Relaxed structures from a DFT study of these cases:
- In in place of one Nb atom 0.7 Å below the Si-terminated NbSi2(10-12) surface
- In in place of one Nb atom 1.2 Å below the Si-terminated NbSi2(10-12) surface
- In in place of one Nb atom 3.3 Å below the Si-terminated NbSi2(10-12) surface
- In in place of one Nb atom 4.1 Å below the Si-terminated NbSi2(10-12) surface

They can include metastable forms, forms that only their symmetry keeps from distorting, and reference structures, such as a clean host or a free molecule. Many lattices were held, and may come from another functional. Learned potentials proposed many of the starting structures, and made any amorphous part.

A slab (1 In, 23 Nb and 52 Si atoms), relaxed in rev-vdW-DF2 with the first 24 atoms held:
76
Lattice="9.6135 0 0 0 10.6258 0 0 0 23.9" pbc="T T F"
Si 1.15 6.619 5.537
Si 5.957 6.619 5.537
Si 3.553 10.208 5.5
Si 8.36 10.208 5.5
Si 2.403 2.51 5.987
Si 7.21 2.51 5.987
Si 3.657 5.579 6.362
Si 8.464 5.579 6.362
Nb 1.202 9.098 6.381
Nb 6.008 9.098 6.381
Nb 0 1.47 6.812
Nb 4.807 1.47 6.812
Nb 1.202 4.468 7.243
Nb 6.008 4.468 7.243
Si 3.657 7.987 7.262
Si 8.464 7.987 7.262
Si 2.403 0.43 7.637
Si 7.21 0.43 7.637
Si 3.553 3.358 8.124
Si 8.36 3.358 8.124
Si 1.15 6.947 8.087
Si 5.957 6.947 8.087
Si 0 9.874 8.573
Si 4.807 9.874 8.573
Si 1.255 2.302 8.915
Si 6.062 2.305 8.922
Nb 3.598 5.838 8.994
Nb 8.401 5.842 8.976
Nb 2.395 8.83 9.414
Nb 7.205 8.816 9.422
Nb 3.599 1.192 9.83
Nb 8.412 1.197 9.834
Si 1.251 4.709 9.824
Si 6.055 4.727 9.821
Si 0.002 7.809 10.247
Si 4.812 7.814 10.265
Si 8.36 3.696 10.646
Si 1.132 0.079 10.706
Si 5.953 0.082 10.703
Si 3.548 3.696 10.668
Si 2.351 6.632 11.144
Si 7.18 6.656 11.155
Nb 1.214 2.573 11.518
Nb 6.01 2.593 11.538
Si 3.637 9.683 11.572
Si 8.449 9.688 11.56
Nb 4.805 5.602 11.953
Nb 9.612 5.585 11.965
Si 3.668 1.478 12.42
Si 8.466 1.475 12.439
Nb 1.182 8.56 12.511
Nb 5.959 8.592 12.55
Si 7.216 4.528 12.766
Si 2.454 4.488 12.862
Si 5.949 0.516 13.208
Si 1.145 0.462 13.254
Si 3.461 7.454 13.272
Si 8.309 7.467 13.329
Si 9.586 3.407 13.604
Si 4.776 3.436 13.697
Nb 3.568 9.976 14.133
Nb 8.385 9.967 14.116
Si 1.16 6.378 14.198
Si 6.165 6.394 14.152
Nb 2.405 2.308 14.5
Nb 7.206 2.375 14.533
Nb 8.421 5.281 14.926
Si 1.22 9.39 15.245
Si 4.72 7.882 15.334
Si 6.053 9.85 15.294
Si 0.052 1.173 15.361
Si 4.822 1.398 15.357
Si 9.126 7.755 15.627
Si 6.018 4.36 15.672
In 3.258 5.034 15.725
Si 0.508 3.516 15.918

A slab (1 In, 23 Nb and 52 Si atoms), relaxed in rev-vdW-DF2 with the first 24 atoms held:
76
Lattice="9.6135 0 0 0 10.6258 0 0 0 23.9" pbc="T T F"
Si 1.15 6.619 5.537
Si 5.957 6.619 5.537
Si 3.553 10.208 5.5
Si 8.36 10.208 5.5
Si 2.403 2.51 5.987
Si 7.21 2.51 5.987
Si 3.657 5.579 6.362
Si 8.464 5.579 6.362
Nb 1.202 9.098 6.381
Nb 6.008 9.098 6.381
Nb 0 1.47 6.812
Nb 4.807 1.47 6.812
Nb 1.202 4.468 7.243
Nb 6.008 4.468 7.243
Si 3.657 7.987 7.262
Si 8.464 7.987 7.262
Si 2.403 0.43 7.637
Si 7.21 0.43 7.637
Si 3.553 3.358 8.124
Si 8.36 3.358 8.124
Si 1.15 6.947 8.087
Si 5.957 6.947 8.087
Si 0 9.874 8.573
Si 4.807 9.874 8.573
Si 1.255 2.303 8.922
Si 6.058 2.307 8.926
Nb 3.597 5.837 8.971
Nb 8.4 5.835 8.981
Nb 2.397 8.818 9.417
Nb 7.2 8.829 9.418
Nb 3.604 1.193 9.829
Nb 8.408 1.199 9.833
Si 1.244 4.722 9.824
Si 6.056 4.723 9.825
Si 4.8 7.796 10.238
Si 9.605 7.805 10.226
Si 1.14 0.091 10.706
Si 5.93 0.088 10.699
Si 3.542 3.68 10.702
Si 8.36 3.69 10.68
Si 2.39 6.616 11.161
Si 7.184 6.632 11.154
Nb 1.189 2.579 11.514
Nb 5.984 2.581 11.553
Si 3.662 9.7 11.58
Si 8.47 9.695 11.579
Nb 4.813 5.591 11.965
Nb 9.611 5.608 11.959
Si 8.46 1.494 12.415
Nb 1.191 8.584 12.414
Nb 6 8.581 12.444
Si 3.532 1.491 12.475
Si 7.215 4.542 12.791
Si 2.38 4.576 12.792
Si 5.953 0.448 13.235
Si 1.246 0.456 13.295
Si 3.541 7.45 13.316
Si 8.339 7.471 13.284
Si 4.868 3.379 13.741
Si 0.066 3.308 13.794
Si 1.208 6.492 14.195
Nb 3.607 9.944 14.185
Nb 8.393 9.956 14.171
Si 6.012 6.422 14.256
Nb 7.258 2.355 14.496
Nb 8.461 5.285 14.931
Nb 3.612 5.256 14.966
Si 1.214 9.006 15.042
Si 6.049 8.998 15.105
Si 0.073 1.287 15.353
In 2.769 2.14 15.471
Si 5.49 0.776 15.555
Si 6.032 4.394 15.714
Si 4.116 7.673 15.717
Si 8.791 7.732 15.684
Si 1.197 4.7 15.819

A slab (1 In, 23 Nb and 52 Si atoms), relaxed in rev-vdW-DF2 with the first 24 atoms held:
76
Lattice="9.6135 0 0 0 10.6258 0 0 0 23.9" pbc="T T F"
Si 1.15 6.619 5.537
Si 5.957 6.619 5.537
Si 3.553 10.208 5.5
Si 8.36 10.208 5.5
Si 2.403 2.51 5.987
Si 7.21 2.51 5.987
Si 3.657 5.579 6.362
Si 8.464 5.579 6.362
Nb 1.202 9.098 6.381
Nb 6.008 9.098 6.381
Nb 0 1.47 6.812
Nb 4.807 1.47 6.812
Nb 1.202 4.468 7.243
Nb 6.008 4.468 7.243
Si 3.657 7.987 7.262
Si 8.464 7.987 7.262
Si 2.403 0.43 7.637
Si 7.21 0.43 7.637
Si 3.553 3.358 8.124
Si 8.36 3.358 8.124
Si 1.15 6.947 8.087
Si 5.957 6.947 8.087
Si 0 9.874 8.573
Si 4.807 9.874 8.573
Si 1.257 2.312 8.932
Si 6.065 2.316 8.935
Nb 3.599 5.826 8.962
Nb 8.381 5.816 8.962
Nb 2.394 8.82 9.417
Nb 7.209 8.818 9.434
Nb 3.609 1.212 9.837
Nb 8.419 1.206 9.849
Si 1.227 4.712 9.829
Si 6.038 4.726 9.833
Si 0.004 7.742 10.184
Si 4.782 7.803 10.234
Si 1.173 0.157 10.631
Si 5.941 0.119 10.715
Si 3.55 3.702 10.694
Si 8.352 3.714 10.698
Si 2.368 6.606 11.077
Si 7.195 6.63 11.162
Si 3.715 9.747 11.544
Nb 1.197 2.591 11.58
Nb 5.997 2.609 11.564
Si 8.332 9.759 11.568
Nb 4.771 5.628 11.983
Nb 9.604 5.627 11.997
Nb 5.981 8.591 12.431
Si 3.658 1.5 12.461
Si 8.452 1.504 12.465
In 1.099 8.514 12.691
Si 2.377 4.573 12.823
Si 7.178 4.561 12.826
Si 5.94 0.437 13.322
Si 1.125 0.557 13.369
Si 8.111 7.401 13.439
Si 3.636 7.465 13.395
Si 4.795 3.34 13.82
Si 9.605 3.391 13.8
Nb 3.534 9.96 14.148
Nb 8.343 9.976 14.149
Si 5.953 6.482 14.332
Si 1.186 6.276 14.449
Nb 7.2 2.334 14.544
Nb 2.407 2.386 14.559
Nb 3.586 5.308 14.966
Nb 8.383 5.302 15
Si 5.978 9.154 15.123
Si 4.853 1.311 15.358
Si 1.13 9.664 15.432
Si 0.036 1.354 15.456
Si 9.157 7.778 15.64
Si 5.961 4.383 15.714
Si 1.118 4.271 15.818
Si 4.112 7.754 15.775

A slab (1 In, 23 Nb and 52 Si atoms), relaxed in rev-vdW-DF2 with the first 24 atoms held:
76
Lattice="9.6135 0 0 0 10.6258 0 0 0 23.9" pbc="T T F"
Si 1.15 6.619 5.537
Si 5.957 6.619 5.537
Si 3.553 10.208 5.5
Si 8.36 10.208 5.5
Si 2.403 2.51 5.987
Si 7.21 2.51 5.987
Si 3.657 5.579 6.362
Si 8.464 5.579 6.362
Nb 1.202 9.098 6.381
Nb 6.008 9.098 6.381
Nb 0 1.47 6.812
Nb 4.807 1.47 6.812
Nb 1.202 4.468 7.243
Nb 6.008 4.468 7.243
Si 3.657 7.987 7.262
Si 8.464 7.987 7.262
Si 2.403 0.43 7.637
Si 7.21 0.43 7.637
Si 3.553 3.358 8.124
Si 8.36 3.358 8.124
Si 1.15 6.947 8.087
Si 5.957 6.947 8.087
Si 0 9.874 8.573
Si 4.807 9.874 8.573
Si 1.282 2.281 8.839
Si 6.068 2.302 8.937
Nb 3.587 5.829 8.987
Nb 8.387 5.848 8.987
Nb 2.405 8.802 9.401
Nb 7.2 8.824 9.424
Nb 3.6 1.191 9.839
Si 6.031 4.747 9.833
Si 1.219 4.851 9.8
Nb 8.435 1.226 9.885
Si 4.796 7.814 10.22
Si 9.612 7.805 10.225
Si 1.153 0.01 10.658
Si 5.947 0.105 10.74
Si 3.652 3.718 10.662
Si 8.225 3.778 10.67
Si 2.385 6.649 11.166
Si 7.18 6.642 11.173
In 1.183 2.574 11.639
Nb 5.98 2.615 11.577
Si 3.629 9.703 11.576
Si 8.449 9.69 11.567
Nb 0.004 5.638 11.997
Nb 4.79 5.628 12.006
Nb 1.169 8.609 12.421
Nb 5.976 8.581 12.414
Si 3.786 1.424 12.525
Si 8.24 1.421 12.461
Si 7.198 4.587 12.855
Si 2.396 4.711 12.916
Si 3.53 7.496 13.308
Si 8.324 7.474 13.305
Si 5.975 0.39 13.427
Si 1.223 0.274 13.605
Si 4.786 3.418 13.82
Si 9.588 3.465 14.031
Nb 8.384 9.948 14.139
Nb 3.6 9.945 14.194
Si 1.162 6.516 14.344
Si 5.976 6.517 14.34
Nb 2.362 2.402 14.469
Nb 7.199 2.411 14.537
Nb 3.601 5.364 15.042
Nb 8.38 5.393 15.023
Si 1.232 8.887 15.109
Si 6.025 8.933 15.051
Si 4.797 1.441 15.348
Si 9.598 1.398 15.324
Si 5.978 4.436 15.749
Si 3.843 7.793 15.718
Si 8.652 7.824 15.72
Si 1.203 4.528 15.834
